Relaxed structures: Pb(001) on Ta-ended Ta2N(10−11) (ε-Fe2N structure)

The metal film is strained to fit the substrate, and the learned potential PET-MAD placed it. DFT then relaxed the substrate's upper half and the film's two nearest planes, with the rest of the film rigid.

The strained film alone (24 Pb atoms), relaxed in r2SCAN+rVV10:
24
Lattice="5.2859 4.9132 0 -9.1474 4.9132 0 0 0 30.0328" pbc="T T F"
Pb 0.343 2.945 16.408
Pb 3.039 5.407 16.409
Pb -2.94 4.022 16.801
Pb -8.119 4.471 16.783
Pb -0.282 6.471 16.829
Pb -5.433 6.9 16.811
Pb -5.541 4.216 18.996
Pb -2.853 6.708 18.985
Pb 1.486 1.795 19.216
Pb -0.697 4.228 19.227
Pb 4.115 4.222 19.211
Pb 1.964 6.685 19.203
Pb -0.923 1.812 21.885
Pb -7.902 4.268 21.885
Pb -3.091 4.268 21.885
Pb 1.72 4.268 21.885
Pb -5.259 6.725 21.885
Pb -0.448 6.725 21.885
Pb -3.328 1.812 24.362
Pb 1.483 1.811 24.362
Pb -5.496 4.268 24.362
Pb -0.685 4.268 24.362
Pb 4.126 4.268 24.362
Pb -2.853 6.725 24.362

The substrate's slab alone (18 N and 36 Ta atoms), relaxed in r2SCAN+rVV10:
54
Lattice="5.2859 4.9132 0 -9.1474 4.9132 0 0 0 30.0328" pbc="T T F"
N -6.467 6.242 5.5
N 0.75 6.242 5.5
Ta -4.422 5.923 5.64
Ta 2.795 5.923 5.64
Ta 0.628 1.229 5.957
N -2.792 4.616 6.042
N 4.425 4.616 6.042
Ta -1.303 6.143 5.957
Ta -4.347 3.144 6.505
Ta 2.87 3.144 6.505
N 0.734 3.155 6.614
N -1.196 8.068 6.614
Ta -1.4 3.26 6.89
Ta -3.331 8.173 6.89
Ta -6.384 5.086 7.452
Ta 0.833 5.086 7.452
Ta -3.265 5.369 8.083
Ta 3.951 5.369 8.083
Ta 0.946 2.275 8.646
Ta -0.985 7.189 8.646
N -1.193 2.412 8.883
N -3.124 7.325 8.883
Ta -3.318 2.491 9.107
Ta -5.249 7.405 9.107
N -6.71 5.871 9.438
N 0.506 5.871 9.438
Ta -0.965 4.348 9.728
Ta -2.895 9.261 9.728
N -3.102 4.453 9.996
N 4.115 4.453 9.996
Ta -5.256 4.552 10.254
Ta 1.961 4.552 10.254
Ta -0.971 1.519 10.885
Ta -2.901 6.433 10.885
Ta -7.156 6.653 11.349
Ta 0.061 6.653 11.349
Ta -2.893 3.589 11.917
Ta -4.824 8.503 11.917
N -5.038 3.702 12.209
N 2.179 3.702 12.209
Ta 0.037 3.816 12.582
Ta -1.893 8.729 12.582
N -1.418 2.257 12.877
N -3.349 7.17 12.877
Ta -4.84 5.695 13.056
Ta 2.377 5.695 13.056
N -6.935 5.758 13.413
N 0.282 5.758 13.413
Ta 0.15 0.963 13.545
Ta -1.781 5.877 13.545
Ta -4.76 2.781 14.043
Ta 2.457 2.781 14.043
Ta -2.147 3.292 14.544
Ta -4.077 8.205 14.544

The strained film alone (24 Pb atoms), relaxed in r2SCAN+rVV10:
24
Lattice="5.2859 4.9132 0 -9.1474 4.9132 0 0 0 30.0328" pbc="T T F"
Pb -0.494 2.45 16.353
Pb -7.473 4.907 16.353
Pb -2.662 4.907 16.353
Pb 2.149 4.907 16.353
Pb -4.83 7.364 16.353
Pb -0.019 7.364 16.353
Pb -2.9 2.45 18.708
Pb 1.911 2.45 18.708
Pb -5.068 4.907 18.708
Pb -0.257 4.907 18.708
Pb 4.554 4.907 18.708
Pb -2.425 7.363 18.708
Pb -0.494 2.452 21.506
Pb -7.473 4.909 21.506
Pb -2.662 4.909 21.506
Pb 2.149 4.909 21.506
Pb -4.83 7.365 21.506
Pb -0.019 7.365 21.506
Pb -2.9 2.452 23.983
Pb 1.911 2.452 23.983
Pb -5.068 4.909 23.983
Pb -0.257 4.909 23.983
Pb 4.554 4.909 23.983
Pb -2.425 7.365 23.983
